Relaxed crystal structures

LaWN3 (R3c), relaxed in r2SCAN+rVV10:
{"group": "R3c", "cell": {"a": 5.667, "c": 13.857}, "sites": [["La", "6a", 0, 0, 0.26], ["W", "6a", 0, 0, 0.0126], ["N", "18b", 0.5497, 0.0011, 0.2427]]}

LaMoN3 (R3c), relaxed in r2SCAN+rVV10:
{"group": "R3c", "cell": {"a": 5.679, "c": 13.946}, "sites": [["La", "6a", 0, 0, 0.26], ["Mo", "6a", 0, 0, 0.0135], ["N", "18b", 0.5519, -0.001, 0.2385]]}

La3MoN5 (I4/mcm), relaxed in r2SCAN+rVV10:
{"group": "I4/mcm", "cell": {"a": 6.906, "c": 11.712}, "sites": [["La", "4a", 0, 0, 0.25], ["La", "8h", 0.677, 0.177, 0], ["Mo", "4b", 0, 0.5, 0.25], ["N", "4c", 0, 0, 0], ["N", "16l", 0.1496, 0.6496, 0.1537]]}

LaMoN3 (Pna21), relaxed in r2SCAN+rVV10:
{"group": "Pna2_1", "cell": {"a": 5.653, "b": 5.615, "c": 8.174}, "sites": [["La", "4a", 0.0284, 0.9954, 0.265], ["Mo", "4a", 0.0313, 0.4924, 0.0298], ["N", "4a", 0.4949, 0.0591, 0.2487], ["N", "4a", 0.2706, 0.7191, 0.0307], ["N", "4a", 0.7037, 0.2807, 0.9709]]}

La2WMoN6 (R3), relaxed in r2SCAN+rVV10:
{"group": "R3", "cell": {"a": 5.673, "c": 13.896}, "sites": [["La", "3a", 0, 0, 0.26], ["La", "3a", 0, 0, 0.761], ["Mo", "3a", 0, 0, 0.0143], ["W", "3a", 0, 0, 0.5128], ["N", "9b", 0.5523, 0.0002, 0.2409], ["N", "9b", 0, 0.4505, 0.7414]]}

La2YWN5 (Fmmm), relaxed in r2SCAN+rVV10:
{"group": "Fmmm", "cell": {"a": 9.592, "b": 9.739, "c": 11.493}, "sites": [["La", "8f", 0.25, 0.25, 0.25], ["La", "8h", 0, 0.1777, 0], ["Y", "8g", 0.3168, 0, 0], ["W", "8i", 0, 0, 0.2492], ["N", "8e", 0.25, 0.25, 0], ["N", "16n", 0.1535, 0, 0.1501], ["N", "16m", 0, 0.1482, 0.3488]]}

La2TaReN6 (R3), relaxed in r2SCAN+rVV10:
{"group": "R3", "cell": {"a": 5.692, "c": 13.809}, "sites": [["La", "3a", 0, 0, 0.26], ["La", "3a", 0, 0, 0.7634], ["Re", "3a", 0, 0, 0.0138], ["Ta", "3a", 0, 0, 0.5133], ["N", "9b", 0.5602, 0.0103, 0.246], ["N", "9b", 0.007, 0.4536, 0.7431]]}

La2NbReN6 (R3), relaxed in r2SCAN+rVV10:
{"group": "R3", "cell": {"a": 5.702, "c": 13.871}, "sites": [["La", "3a", 0, 0, 0.26], ["La", "3a", 0, 0, 0.7633], ["Re", "3a", 0, 0, 0.0135], ["Nb", "3a", 0, 0, 0.5141], ["N", "9b", 0.561, 0.0101, 0.2443], ["N", "9b", 0.008, 0.4519, 0.7408]]}

La2NbReN6 (Pc), relaxed in r2SCAN+rVV10:
{"group": "Pn", "cell": {"a": 5.651, "b": 5.632, "c": 8.171, "beta": 90.34}, "sites": [["La", "2a", 0.996, 0.7651, 0.265], ["La", "2a", 0.5037, 0.2789, 0.2629], ["Re", "2a", 0.4939, 0.7748, 0.0252], ["Nb", "2a", 0.0064, 0.2715, 0.0257], ["N", "2a", 0.0619, 0.2425, 0.2537], ["N", "2a", 0.4412, 0.7472, 0.2436], ["N", "2a", 0.7204, 0.0108, 0.0286], ["N", "2a", 0.7691, 0.5245, 0.0311], ["N", "2a", 0.2884, 0.4674, 0.9701], ["N", "2a", 0.2321, 0.9559, 0.9658]]}

La2NbReN6 (P21), relaxed in r2SCAN+rVV10:
{"group": "P2_1", "cell": {"a": 5.648, "b": 8.238, "c": 5.612, "beta": 90.68}, "sites": [["La", "2a", 0.9857, 0.2645, 0.0213], ["La", "2a", 0.4988, 0.264, 0.5183], ["Re", "2a", 0.4858, 0.0311, 0.0149], ["Nb", "2a", -0.0027, 0.0183, 0.5215], ["N", "2a", 0.0603, 0.2479, 0.4913], ["N", "2a", 0.4291, 0.243, 0.9982], ["N", "2a", 0.7259, 0.0278, 0.2518], ["N", "2a", 0.7655, 0.033, 0.7737], ["N", "2a", 0.292, 0.9652, 0.7248], ["N", "2a", 0.2421, 0.9627, 0.2102]]}

La2NbReN6 (Pc), relaxed in r2SCAN+rVV10:
{"group": "Pc", "cell": {"a": 5.666, "b": 5.695, "c": 8.078, "beta": 90.22}, "sites": [["La", "2a", 0.53, 0.0034, 0.267], ["La", "2a", 0.0244, 0.5057, 0.2695], ["Re", "2a", 0.0295, 0.0017, 0.0318], ["Nb", "2a", 0.5319, 0.5007, 0.0106], ["N", "2a", 0.0018, 0.0589, 0.2494], ["N", "2a", 0.4772, 0.4437, 0.2525], ["N", "2a", 0.2563, 0.2155, 0.9703], ["N", "2a", 0.726, 0.784, 0.0273], ["N", "2a", 0.206, 0.7313, 0.0303], ["N", "2a", 0.7729, 0.2619, 0.974]]}
